Relaxed structures: I4/mcm Hf2Si(101) on Pna21 MgGeN2(100)

4 cells of Hf2Si(101) on 3 of MgGeN2(100), with [1-1-1] along [001]; the film is strained by −2.2% and −4.1% in the plane and +1.8% along its normal. The learned potential PET-MAD placed the film on the substrate, for up to three pairs of terminations. DFT then relaxed up to 6 Å on each side of the interface, with the rest of the substrate held and the rest of the film rigid, and the same atoms of each slab alone.

The strained slab of I4/mcm Hf2Si(101) alone (48 Hf and 24 Si atoms), relaxed in r2SCAN+rVV10:
72
Lattice="5.1618 0 0 0 19.7794 0 0 0 24" pbc="T T F"
Hf 3.151 2.299 6.613
Hf 1.861 7.244 6.613
Hf 0.571 12.189 6.613
Hf 4.442 17.134 6.613
Si 0.581 1.489 6.756
Si 4.452 6.434 6.756
Si 3.162 11.379 6.756
Si 1.871 16.324 6.756
Hf 0.618 4.162 7.301
Hf 4.489 9.107 7.301
Hf 3.199 14.052 7.301
Hf 1.909 18.997 7.301
Hf 3.112 4.734 8.512
Hf 1.821 9.679 8.512
Hf 0.531 14.624 8.512
Hf 4.402 19.569 8.512
Si 4.512 2.454 8.939
Si 3.222 7.399 8.939
Si 1.931 12.344 8.939
Si 0.641 17.289 8.939
Hf 1.935 1.7 9.259
Hf 0.644 6.644 9.259
Hf 4.516 11.589 9.259
Hf 3.225 16.534 9.259
Hf 0.666 4.155 10.614
Hf 4.537 9.1 10.614
Hf 3.247 14.045 10.614
Hf 1.956 18.99 10.614
Si 3.252 3.399 10.955
Si 1.962 8.344 10.955
Si 0.672 13.289 10.955
Si 4.543 18.234 10.955
Hf 4.623 1.122 11.349
Hf 3.332 6.067 11.349
Hf 2.042 11.012 11.349
Hf 0.751 15.957 11.349
Hf 1.903 1.7 12.642
Hf 0.613 6.645 12.642
Hf 4.484 11.59 12.642
Hf 3.194 16.535 12.642
Si 2.006 4.37 13.041
Si 0.716 9.315 13.041
Si 4.587 14.26 13.041
Si 3.297 19.205 13.041
Hf 4.584 3.609 13.39
Hf 3.293 8.554 13.39
Hf 2.003 13.499 13.39
Hf 0.713 18.444 13.39
Hf 4.62 1.121 14.752
Hf 3.33 6.066 14.752
Hf 2.04 11.01 14.752
Hf 0.749 15.955 14.752
Si 2.05 0.361 15.04
Si 0.76 5.306 15.04
Si 4.631 10.251 15.04
Si 3.341 15.196 15.04
Hf 2.131 3.021 15.493
Hf 0.841 7.965 15.493
Hf 4.712 12.91 15.493
Hf 3.422 17.855 15.493
Hf 4.632 3.6 16.696
Hf 3.342 8.545 16.696
Hf 2.051 13.489 16.696
Hf 0.761 18.434 16.696
Si 0.759 1.325 17.3
Si 4.63 6.269 17.3
Si 3.34 11.214 17.3
Si 2.05 16.159 17.3
Hf 3.363 0.601 17.401
Hf 2.073 5.546 17.401
Hf 0.782 10.491 17.401
Hf 4.654 15.435 17.401
